Cu2SrSnSe4 (I-42m)

This crystal was modelled from Li2SrSnSe4 (I-42m; itself a constructed crystal) by replacing Li by Cu.

The geometry is from r2SCAN (VASP, 520 eV cutoff) under symmetry constraints. Single-point runs followed with G0W0@HSE06 (VASP). Values from PBEsol (VASP) follow a separate relaxation.

Computing times, on virtual CPUs of a shared Intel Xeon server
Method | k-points | One run
r2SCAN (VASP) | 7×7×7 | not given
r2SCAN (GPAW) | 7×7×7 | 5.2 min on 8 CPUs
PBEsol (VASP) | 7×7×7 | not given
LAK (VASP) | 7×7×7 | not given
HSE06 (VASP) | 6×6×6 | not given
B3PW91 (VASP) | 3×3×3 | not given
G0W0@HSE06 (VASP) | 2×2×2 | not given
evGW@r2SCAN (VASP) | 2×2×2 | not given
One run is the wall time to compute the 8-atom cell from scratch, at fixed geometry with those k-points, plus any analysis of its bands, orbitals and charges, which differs between methods. HSE06 (VASP) takes its exact exchange from every second k-point along each axis. Semilocal runs correct the energies, forces and stresses of B3PW91 (VASP) for a coarse k-mesh, and a single run's time leaves them out.

The G0W0@HSE06 gap is rough, as its basis and k-mesh aren't fully converged.

The crystal is tetragonal (I-42m). Its primitive cell in POSCAR format:
Cu2SrSnSe4
1.0
-3.3649 3.3649 4.4499
3.3649 -3.3649 4.4499
3.3649 3.3649 -4.4499
Cu Se Sr Sn
2 4 1 1
Direct
0.75 0.25 0.5
0.25 0.75 0.5
0.5446 0.5446 0.4287
0.4554 0.8841 0
0.1159 0.1159 0.5713
0.8841 0.4554 0
0 0 0
0.5 0.5 0

Band gap (eV): r2SCAN gives 0.30, G0W0@HSE06 gives 1.05, PBEsol gives 0.00
Formation energy (eV/atom): r2SCAN gives −0.770, PBEsol gives −0.628
Volume per atom (Å³): r2SCAN gives 25.19, PBEsol gives 24.20
Harmonic-mean electron mass (m_e): r2SCAN gives 0.181

In r2SCAN the gap is indirect; the valence edge is mainly Cu d and Se p. evGW@r2SCAN tends to overestimate gaps. The self-consistent evGW@r2SCAN in the program VASP gives a band gap of 0.81 eV. The hybrid B3PW91 in the program VASP disagrees on the band gap, giving 1.72 eV. rMS-RPBEl in the program VASP has no result, as it relaxes the crystal to another structure.

At 0 K, the machine-learned potential PET-MAD-S 1.6 finds a vibration that is very soft or unstable.